Relaxed surfaces of Ni5Pd2 (Ibam)

Miller indices refer to the conventional cell with roughly a = 6.3 Å, b = 10.9 Å, c = 5.1 Å. A slab's termination, or an adsorbate's site, needn't be the most stable one. Unless it was free, the lattice is the bulk crystal's, which may come from another functional.

A (110) slab (20 Ni and 8 Pd atoms, net moment 19.2 μB), relaxed in r2SCAN with the first 12 atoms held:
28
Lattice="5.045 0 0 2.5225 6.2317 0 0 0 24.2281" pbc="T T F"
Ni 2.523 2.097 10.175
Pd 5.045 1.943 10.568
Ni 3.784 4.151 10.616
Ni 6.306 4.151 10.616
Ni 2.523 5.868 11.608
Pd 2.523 0.054 11.668
Pd 2.523 3.103 12.56
Ni 5.045 3.521 12.62
Ni 3.784 5.238 13.612
Ni 6.306 5.238 13.612
Pd 5.045 1.214 13.66
Ni 2.523 1.06 14.053
Pd 2.523 0.031 7.219
Ni 5.045 0.211 7.345
Ni 1.223 2.045 8.128
Ni 3.822 2.045 8.128
Pd 2.523 4.168 8.351
Ni 5.045 4.086 8.57
Ni 3.781 6.223 9.41
Ni 6.309 6.223 9.41
Ni 3.787 3.165 14.818
Ni 6.303 3.165 14.818
Ni 2.523 5.303 15.659
Pd 5.045 5.22 15.877
Ni 1.223 1.112 16.1
Ni 3.822 1.112 16.1
Ni 5.045 2.946 16.883
Pd 2.523 3.125 17.009

A (110) slab (20 Ni and 8 Pd atoms, net moment 19.2 μB), relaxed in r2SCAN with the first 14 atoms held:
28
Lattice="5.045 0 0 2.5225 6.2317 0 0 0 24.2281" pbc="T T F"
Pd 2.523 0.031 5.969
Ni 5.045 0.211 6.095
Ni 1.223 2.045 6.878
Ni 3.822 2.045 6.878
Pd 2.523 4.168 7.101
Ni 5.045 4.086 7.32
Ni 3.781 6.223 8.16
Ni 6.309 6.223 8.16
Ni 2.523 2.097 8.925
Pd 5.045 1.943 9.318
Ni 3.784 4.151 9.366
Ni 6.306 4.151 9.366
Pd 2.523 0.054 10.418
Ni 2.523 5.868 10.358
Pd 2.523 2.978 11.314
Ni 5.045 3.44 11.389
Ni 3.76 5.16 12.318
Ni 6.33 5.16 12.318
Pd 5.045 1.134 12.414
Ni 2.523 0.952 12.873
Ni 1.262 3.092 13.568
Ni 3.783 3.092 13.568
Ni 2.523 5.241 14.383
Pd 5.045 5.156 14.592
Ni 1.217 1.049 14.885
Ni 3.828 1.049 14.885
Ni 5.045 2.9 15.64
Pd 2.523 3.072 15.761

A (110) slab with O added as an adsorbate (40 Ni, 1 O and 16 Pd atoms, net moment 38.2 μB), relaxed in r2SCAN with the first 28 atoms held:
57
Lattice="2.5225 6.2317 0 -7.5675 6.2317 0 0 0 24.2281" pbc="T T F"
Pd -5.045 6.263 5.969
Pd 0 6.263 5.969
Ni 0 0.211 6.095
Ni -2.523 6.442 6.095
Ni -1.223 2.045 6.878
Ni -6.345 8.277 6.878
Ni -3.745 8.277 6.878
Ni -1.3 8.277 6.878
Pd -2.523 4.168 7.101
Pd -5.045 10.4 7.101
Ni 0 4.086 7.32
Ni -2.523 10.317 7.32
Ni -6.309 6.223 8.16
Ni -3.781 6.223 8.16
Ni -1.264 6.223 8.16
Ni 1.264 6.223 8.16
Ni -2.523 2.097 8.925
Ni -5.045 8.328 8.925
Pd 0 1.943 9.318
Pd -2.523 8.174 9.318
Ni -3.784 4.151 9.366
Ni -1.261 4.151 9.366
Ni 1.261 4.151 9.366
Ni -3.784 10.382 9.366
Ni -2.523 5.868 10.358
Pd -5.045 6.286 10.418
Pd 0 6.286 10.418
Ni -5.045 12.1 10.358
Pd -2.52 2.959 11.309
Pd -5.049 9.177 11.312
Ni -0.003 3.363 11.402
Ni -2.521 9.635 11.38
Ni -3.767 5.137 12.291
Ni -1.276 5.121 12.297
Ni 1.27 5.111 12.297
Ni -3.798 11.362 12.292
Pd -2.52 7.335 12.432
Pd -0.009 1.074 12.525
Ni -5.052 7.162 12.894
Ni -0.002 7.169 12.879
Ni -1.274 3.073 13.573
Ni -6.298 9.298 13.574
Ni -3.785 9.303 13.554
Ni -1.26 9.307 13.551
Ni -2.523 5.277 14.348
Ni -5.044 11.44 14.331
Pd -5.027 5.138 14.567
Pd -0.02 5.139 14.562
Ni -3.748 7.285 14.894
Ni -1.292 7.288 14.894
Ni -6.301 7.235 15.006
Ni 1.233 7.243 15.001
Ni -0.003 2.951 15.643
Ni -2.522 9.131 15.635
Pd -2.584 3.177 15.752
Pd -4.987 9.373 15.767
O -0.011 1.271 16.305

A (110) slab with CO added as an adsorbate (1 C, 40 Ni, 1 O and 16 Pd atoms, net moment 36.9 μB), relaxed in r2SCAN with the first 28 atoms held:
58
Lattice="2.5225 6.2317 0 -7.5675 6.2317 0 0 0 24.2281" pbc="T T F"
Pd -5.045 6.263 5.969
Pd 0 6.263 5.969
Ni 0 0.211 6.095
Ni -2.523 6.442 6.095
Ni -1.223 2.045 6.878
Ni -6.345 8.277 6.878
Ni -3.745 8.277 6.878
Ni -1.3 8.277 6.878
Pd -2.523 4.168 7.101
Pd -5.045 10.4 7.101
Ni 0 4.086 7.32
Ni -2.523 10.317 7.32
Ni -6.309 6.223 8.16
Ni -3.781 6.223 8.16
Ni -1.264 6.223 8.16
Ni 1.264 6.223 8.16
Ni -2.523 2.097 8.925
Ni -5.045 8.328 8.925
Pd 0 1.943 9.318
Pd -2.523 8.174 9.318
Ni -3.784 4.151 9.366
Ni -1.261 4.151 9.366
Ni 1.261 4.151 9.366
Ni -3.784 10.382 9.366
Ni -2.523 5.868 10.358
Pd -5.045 6.286 10.418
Pd 0 6.286 10.418
Ni -5.045 12.1 10.358
Pd -2.519 2.967 11.311
Pd -5.039 9.2 11.298
Ni -0.002 3.402 11.397
Ni -2.521 9.66 11.387
Ni -1.281 5.137 12.319
Ni 1.276 5.137 12.309
Ni -3.765 5.154 12.311
Ni -3.803 11.382 12.307
Pd -2.521 7.355 12.419
Pd -0.018 1.106 12.477
Ni -5.054 7.186 12.873
Ni -0.002 7.171 12.875
Ni -1.277 3.084 13.573
Ni -6.298 9.319 13.559
Ni -3.794 9.316 13.556
Ni -1.265 9.316 13.557
Ni -2.528 5.246 14.368
Ni -5.049 11.47 14.363
Pd -5.044 5.146 14.582
Pd -0.003 5.127 14.583
Ni -6.33 7.28 14.876
Ni -3.754 7.277 14.895
Ni -1.324 7.267 14.873
Ni 1.282 7.252 14.971
Ni -2.541 9.133 15.638
Ni -0.005 2.897 15.668
Pd -2.586 3.101 15.794
Pd -5.039 9.328 15.755
C -1.031 1.754 16.719
O -1.151 1.408 17.834

A (110) slab with CO added as an adsorbate (1 C, 40 Ni, 1 O and 16 Pd atoms, net moment 37 μB), relaxed in r2SCAN with the first 28 atoms held:
58
Lattice="2.5225 6.2317 0 -7.5675 6.2317 0 0 0 24.2281" pbc="T T F"
Pd -5.045 6.263 5.969
Pd 0 6.263 5.969
Ni 0 0.211 6.095
Ni -2.523 6.442 6.095
Ni -1.223 2.045 6.878
Ni -6.345 8.277 6.878
Ni -3.745 8.277 6.878
Ni -1.3 8.277 6.878
Pd -2.523 4.168 7.101
Pd -5.045 10.4 7.101
Ni 0 4.086 7.32
Ni -2.523 10.317 7.32
Ni -6.309 6.223 8.16
Ni -3.781 6.223 8.16
Ni -1.264 6.223 8.16
Ni 1.264 6.223 8.16
Ni -2.523 2.097 8.925
Ni -5.045 8.328 8.925
Pd 0 1.943 9.318
Pd -2.523 8.174 9.318
Ni -3.784 4.151 9.366
Ni -1.261 4.151 9.366
Ni 1.261 4.151 9.366
Ni -3.784 10.382 9.366
Ni -2.523 5.868 10.358
Pd -5.045 6.286 10.418
Pd 0 6.286 10.418
Ni -5.045 12.1 10.358
Pd -2.516 2.984 11.304
Pd -5.052 9.225 11.3
Ni 0 3.447 11.391
Ni -2.524 9.682 11.394
Ni -3.749 5.153 12.324
Ni -1.279 5.168 12.321
Ni 1.28 5.169 12.328
Ni -3.811 11.398 12.323
Pd -0.006 1.144 12.406
Pd -2.524 7.373 12.406
Ni -5.041 7.206 12.867
Ni -0.01 7.2 12.874
Ni -1.272 3.099 13.567
Ni -6.297 9.329 13.564
Ni -3.787 9.327 13.557
Ni -1.272 9.311 13.589
Ni -2.521 5.236 14.385
Ni -5.047 11.459 14.385
Pd 0.004 5.15 14.591
Pd -5.041 5.157 14.555
Ni -1.216 1.043 14.883
Ni -6.356 7.265 14.87
Ni -3.734 7.28 14.852
Ni -1.295 7.277 14.87
Ni 0.012 2.897 15.631
Ni -2.512 9.157 15.69
Pd -2.494 3.068 15.768
Pd -5.067 9.281 15.807
C -3.203 9.086 17.29
O -3.481 9.018 18.407

A (110) slab with CO added as an adsorbate (1 C, 40 Ni, 1 O and 16 Pd atoms, net moment 36.9 μB), relaxed in r2SCAN with the first 28 atoms held:
58
Lattice="2.5225 6.2317 0 -7.5675 6.2317 0 0 0 24.2281" pbc="T T F"
Pd -5.045 6.263 5.969
Pd 0 6.263 5.969
Ni 0 0.211 6.095
Ni -2.523 6.442 6.095
Ni -1.223 2.045 6.878
Ni -6.345 8.277 6.878
Ni -3.745 8.277 6.878
Ni -1.3 8.277 6.878
Pd -2.523 4.168 7.101
Pd -5.045 10.4 7.101
Ni 0 4.086 7.32
Ni -2.523 10.317 7.32
Ni -6.309 6.223 8.16
Ni -3.781 6.223 8.16
Ni -1.264 6.223 8.16
Ni 1.264 6.223 8.16
Ni -2.523 2.097 8.925
Ni -5.045 8.328 8.925
Pd 0 1.943 9.318
Pd -2.523 8.174 9.318
Ni -3.784 4.151 9.366
Ni -1.261 4.151 9.366
Ni 1.261 4.151 9.366
Ni -3.784 10.382 9.366
Ni -2.523 5.868 10.358
Pd -5.045 6.286 10.418
Pd 0 6.286 10.418
Ni -5.045 12.1 10.358
Pd -2.527 2.95 11.311
Pd -5.041 9.193 11.31
Ni 0.002 3.404 11.389
Ni -2.525 9.617 11.397
Ni -3.77 5.12 12.306
Ni -1.28 5.134 12.298
Ni 1.278 5.139 12.302
Ni -3.798 11.362 12.311
Pd 0 1.103 12.442
Pd -2.53 7.32 12.478
Ni -5.041 7.161 12.874
Ni -0.012 7.161 12.881
Ni -1.264 3.075 13.559
Ni -6.307 9.307 13.557
Ni -3.794 9.303 13.57
Ni -1.256 9.3 13.57
Ni -2.522 5.205 14.351
Ni -5.047 11.484 14.364
Pd -5.054 5.135 14.585
Pd 0.007 5.145 14.575
Ni -1.229 1.048 14.894
Ni -6.338 7.282 14.892
Ni -3.756 7.255 14.965
Ni -1.305 7.252 14.969
Ni -0.002 2.899 15.645
Ni -2.528 9.155 15.65
Pd -2.485 3.1 15.764
Pd -5.09 9.358 15.753
C -2.541 7.41 16.46
O -2.534 7.03 17.575

A (110) slab (40 Ni and 16 Pd atoms, net moment 37.9 μB), relaxed in r2SCAN with the first 28 atoms held:
56
Lattice="2.5225 6.2317 0 -7.5675 6.2317 0 0 0 24.2281" pbc="T T F"
Pd -5.045 6.263 5.969
Pd 0 6.263 5.969
Ni 0 0.211 6.095
Ni -2.523 6.442 6.095
Ni -1.223 2.045 6.878
Ni -6.345 8.277 6.878
Ni -3.745 8.277 6.878
Ni -1.3 8.277 6.878
Pd -2.523 4.168 7.101
Pd -5.045 10.4 7.101
Ni 0 4.086 7.32
Ni -2.523 10.317 7.32
Ni -6.309 6.223 8.16
Ni -3.781 6.223 8.16
Ni -1.264 6.223 8.16
Ni 1.264 6.223 8.16
Ni -2.523 2.097 8.925
Ni -5.045 8.328 8.925
Pd 0 1.943 9.318
Pd -2.523 8.174 9.318
Ni -3.784 4.151 9.366
Ni -1.261 4.151 9.366
Ni 1.261 4.151 9.366
Ni -3.784 10.382 9.366
Ni -2.523 5.868 10.358
Pd -5.045 6.286 10.418
Pd 0 6.286 10.418
Ni -5.045 12.1 10.358
Pd -2.524 2.979 11.313
Pd -5.047 9.211 11.313
Ni -0.003 3.435 11.388
Ni -2.525 9.672 11.387
Ni -3.763 5.159 12.32
Ni -1.286 5.16 12.319
Ni 1.28 5.158 12.319
Ni -3.81 11.393 12.319
Pd -0.01 1.131 12.423
Pd -2.53 7.366 12.412
Ni -5.053 7.183 12.87
Ni -0.007 7.182 12.87
Ni -1.271 3.09 13.569
Ni -6.312 9.321 13.568
Ni -3.792 9.323 13.567
Ni -1.266 9.321 13.567
Ni -2.53 5.235 14.386
Ni -5.052 11.465 14.386
Pd -5.051 5.148 14.593
Pd -0.008 5.146 14.594
Ni -1.228 1.042 14.885
Ni -6.36 7.274 14.882
Ni -3.748 7.274 14.882
Ni -1.316 7.273 14.88
Ni -0.012 2.889 15.642
Ni -2.532 9.124 15.641
Pd -2.534 3.064 15.761
Pd -5.055 9.297 15.761

A (110) slab with H added as an adsorbate (1 H, 20 Ni and 8 Pd atoms, net moment 17.2 μB), relaxed in RPBE with the first 19 atoms held:
29
Lattice="5.1399 0 0 2.5699 6.371 0 0 0 24.415" pbc="T T F"
Pd 2.57 0.111 5.964
Ni 5.14 0.278 6.128
Ni 1.243 2.153 6.938
Ni 3.897 2.153 6.938
Pd 2.57 4.316 7.111
Ni 5.14 4.243 7.344
Ni 3.859 6.368 8.218
Ni 6.42 6.368 8.218
Ni 2.57 2.139 8.982
Pd 5.14 1.968 9.403
Ni 3.855 4.229 9.435
Ni 6.425 4.229 9.435
Ni 2.57 5.984 10.442
Pd 2.57 0.063 10.504
Pd 2.57 3.129 11.411
Ni 5.14 3.578 11.473
Pd 5.14 1.224 12.512
Ni 3.855 5.334 12.48
Ni 6.425 5.334 12.48
Ni 2.565 1.047 12.991
Ni 1.298 3.199 13.709
Ni 3.86 3.209 13.69
Ni 2.576 5.349 14.556
Pd 5.137 5.257 14.794
Ni 3.914 1.059 14.984
Ni 1.251 1.053 15.065
Ni 5.148 2.95 15.828
Pd 2.618 3.128 15.972
H 1.243 2.021 16.511

A (110) slab with H added as an adsorbate (1 H, 20 Ni and 8 Pd atoms, net moment 17.1 μB), relaxed in RPBE with the first 19 atoms held:
29
Lattice="5.1399 0 0 2.5699 6.371 0 0 0 24.415" pbc="T T F"
Pd 2.57 0.111 5.964
Ni 5.14 0.278 6.128
Ni 1.243 2.153 6.938
Ni 3.897 2.153 6.938
Pd 2.57 4.316 7.111
Ni 5.14 4.243 7.344
Ni 3.859 6.368 8.218
Ni 6.42 6.368 8.218
Ni 2.57 2.139 8.982
Pd 5.14 1.968 9.403
Ni 3.855 4.229 9.435
Ni 6.425 4.229 9.435
Ni 2.57 5.984 10.442
Pd 2.57 0.063 10.504
Pd 2.57 3.129 11.411
Ni 5.14 3.578 11.473
Pd 5.14 1.224 12.512
Ni 3.855 5.334 12.48
Ni 6.425 5.334 12.48
Ni 2.57 1.046 13.005
Ni 3.852 3.195 13.699
Ni 6.427 3.195 13.699
Ni 2.57 5.344 14.558
Pd 5.14 5.253 14.791
Ni 1.249 1.055 15.049
Ni 3.891 1.055 15.049
Ni 5.14 2.98 15.824
Pd 2.57 3.156 15.951
H 5.14 1.326 16.207

A (110) slab with H added as an adsorbate (1 H, 20 Ni and 8 Pd atoms, net moment 17 μB), relaxed in RPBE with the first 19 atoms held:
29
Lattice="5.1399 0 0 2.5699 6.371 0 0 0 24.415" pbc="T T F"
Pd 2.57 0.111 5.964
Ni 5.14 0.278 6.128
Ni 1.243 2.153 6.938
Ni 3.897 2.153 6.938
Pd 2.57 4.316 7.111
Ni 5.14 4.243 7.344
Ni 3.859 6.368 8.218
Ni 6.42 6.368 8.218
Ni 2.57 2.139 8.982
Pd 5.14 1.968 9.403
Ni 3.855 4.229 9.435
Ni 6.425 4.229 9.435
Ni 2.57 5.984 10.442
Pd 2.57 0.063 10.504
Pd 2.57 3.129 11.411
Ni 5.14 3.578 11.473
Pd 5.14 1.224 12.512
Ni 3.855 5.334 12.48
Ni 6.425 5.334 12.48
Ni 2.57 1.046 12.985
Ni 1.295 3.189 13.702
Ni 3.845 3.189 13.702
Ni 2.57 5.282 14.602
Pd 5.14 5.241 14.777
Ni 1.246 1.046 15.036
Ni 3.893 1.046 15.036
H 5.14 0.156 15.774
Ni 5.14 2.956 15.805
Pd 2.57 3.07 15.973

A (110) slab with OH added as an adsorbate (1 H, 20 Ni, 1 O and 8 Pd atoms, net moment 17.8 μB), relaxed in RPBE with the first 19 atoms held:
30
Lattice="5.1399 0 0 2.5699 6.371 0 0 0 24.415" pbc="T T F"
Pd 2.57 0.111 5.964
Ni 5.14 0.278 6.128
Ni 1.243 2.153 6.938
Ni 3.897 2.153 6.938
Pd 2.57 4.316 7.111
Ni 5.14 4.243 7.344
Ni 3.859 6.368 8.218
Ni 6.42 6.368 8.218
Ni 2.57 2.139 8.982
Pd 5.14 1.968 9.403
Ni 3.855 4.229 9.435
Ni 6.425 4.229 9.435
Ni 2.57 5.984 10.442
Pd 2.57 0.063 10.504
Pd 2.57 3.129 11.411
Ni 5.14 3.578 11.473
Pd 5.14 1.224 12.512
Ni 3.855 5.334 12.48
Ni 6.425 5.334 12.48
Ni 2.576 1.054 12.98
Ni 6.419 3.199 13.712
Ni 3.854 3.19 13.754
Ni 2.566 5.325 14.568
Pd 5.135 5.271 14.77
Ni 1.226 1.049 14.969
Ni 3.908 1.063 14.991
Ni 5.133 2.959 15.92
Pd 2.59 3.107 15.991
O 6.123 3.1 17.516
H 6.036 3.994 17.893

A (110) slab with OH added as an adsorbate (1 H, 20 Ni, 1 O and 8 Pd atoms, net moment 17.9 μB), relaxed in RPBE with the first 19 atoms held:
30
Lattice="5.1399 0 0 2.5699 6.371 0 0 0 24.415" pbc="T T F"
Pd 2.57 0.111 5.964
Ni 5.14 0.278 6.128
Ni 1.243 2.153 6.938
Ni 3.897 2.153 6.938
Pd 2.57 4.316 7.111
Ni 5.14 4.243 7.344
Ni 3.859 6.368 8.218
Ni 6.42 6.368 8.218
Ni 2.57 2.139 8.982
Pd 5.14 1.968 9.403
Ni 3.855 4.229 9.435
Ni 6.425 4.229 9.435
Ni 2.57 5.984 10.442
Pd 2.57 0.063 10.504
Pd 2.57 3.129 11.411
Ni 5.14 3.578 11.473
Pd 5.14 1.224 12.512
Ni 3.855 5.334 12.48
Ni 6.425 5.334 12.48
Ni 2.57 1.054 12.979
Ni 3.863 3.201 13.733
Ni 6.417 3.201 13.733
Ni 2.57 5.341 14.566
Pd 5.14 5.277 14.767
Ni 1.235 1.063 14.984
Ni 3.905 1.063 14.984
Ni 5.14 2.942 15.896
Pd 2.57 3.1 15.985
O 5.14 3.045 17.702
H 5.14 2.168 18.126

A (110) slab (20 Ni and 8 Pd atoms, net moment 17.8 μB), relaxed in RPBE with the first 19 atoms held:
28
Lattice="5.1399 0 0 2.5699 6.371 0 0 0 24.415" pbc="T T F"
Pd 2.57 0.111 5.964
Ni 5.14 0.278 6.128
Ni 1.243 2.153 6.938
Ni 3.897 2.153 6.938
Pd 2.57 4.316 7.111
Ni 5.14 4.243 7.344
Ni 3.859 6.368 8.218
Ni 6.42 6.368 8.218
Ni 2.57 2.139 8.982
Pd 5.14 1.968 9.403
Ni 3.855 4.229 9.435
Ni 6.425 4.229 9.435
Ni 2.57 5.984 10.442
Pd 2.57 0.063 10.504
Pd 2.57 3.129 11.411
Ni 5.14 3.578 11.473
Pd 5.14 1.224 12.512
Ni 3.855 5.334 12.48
Ni 6.425 5.334 12.48
Ni 2.57 1.045 12.985
Ni 3.853 3.202 13.702
Ni 6.426 3.201 13.701
Ni 2.569 5.343 14.571
Pd 5.139 5.266 14.809
Ni 1.237 1.059 15.008
Ni 3.899 1.059 15.009
Ni 5.137 2.942 15.8
Pd 2.566 3.109 15.953
